Relaxed point defects in NbGeSb (P4/nmm)

Each is one defect in a periodic cell, named by the atoms that it adds and removes. Nearby atoms may have rearranged, and its site needn't be the most stable one. Unless it was free, the lattice is the bulk crystal's, which may come from another functional.

One interstitial H atom (Ge16HNb16Sb16), relaxed in r2SCAN with the lattice free:
49
Lattice="-7.4682 -7.4841 0.0065 -7.4682 7.4841 -0.0065 7.4682 0.0072 -8.2509" pbc="T T T"
Ge -0.927 -6.551 -8.238
Ge -2.788 -4.679 -8.235
Ge 0.944 -4.676 -8.236
Ge -4.657 -2.807 -8.239
Ge -0.921 -2.807 -8.239
Ge 2.811 -2.806 -8.239
Ge 0.944 -0.938 -8.237
Ge 4.678 -0.938 -8.237
Ge -0.919 0.934 -8.244
Ge 2.811 0.937 -8.239
Ge -2.791 2.808 -8.242
Ge 0.942 2.805 -8.242
Ge -0.925 4.678 -8.246
H -4.657 0.445 -6.686
Nb -2.789 -2.808 -6.215
Nb 0.944 -2.81 -6.211
Nb -6.507 0.92 -6.221
Nb -2.808 0.92 -6.221
Nb 0.943 0.931 -6.218
Nb 4.679 0.931 -6.218
Nb -2.79 4.674 -6.217
Nb 0.943 4.676 -6.221
Sb -4.657 -4.681 -5.055
Sb -0.923 -4.682 -5.053
Sb -8.393 -0.939 -5.056
Sb -0.922 -0.939 -5.056
Sb 2.811 -0.94 -5.056
Sb -0.923 2.802 -5.059
Sb -4.657 -0.998 -4.969
Sb -4.657 2.819 -5.037
Sb -6.537 -2.814 -3.173
Sb -2.778 -2.814 -3.173
Sb -10.254 0.928 -3.191
Sb -6.523 0.934 -3.169
Sb -2.792 0.934 -3.169
Sb 0.94 0.928 -3.191
Sb -6.53 4.669 -3.185
Sb -2.784 4.669 -3.185
Nb -8.39 -4.687 -2.01
Nb -4.657 -4.667 -2.041
Nb -12.125 -0.957 -2.027
Nb -8.39 -0.94 -2.019
Nb -4.657 -0.944 -2.004
Nb -0.924 -0.94 -2.019
Nb -8.393 2.797 -2.017
Nb -4.657 2.803 -2.015
Ge -12.125 0.949 -0.155
Ge -10.246 -0.955 0
Ge -6.537 6.529 -0.006
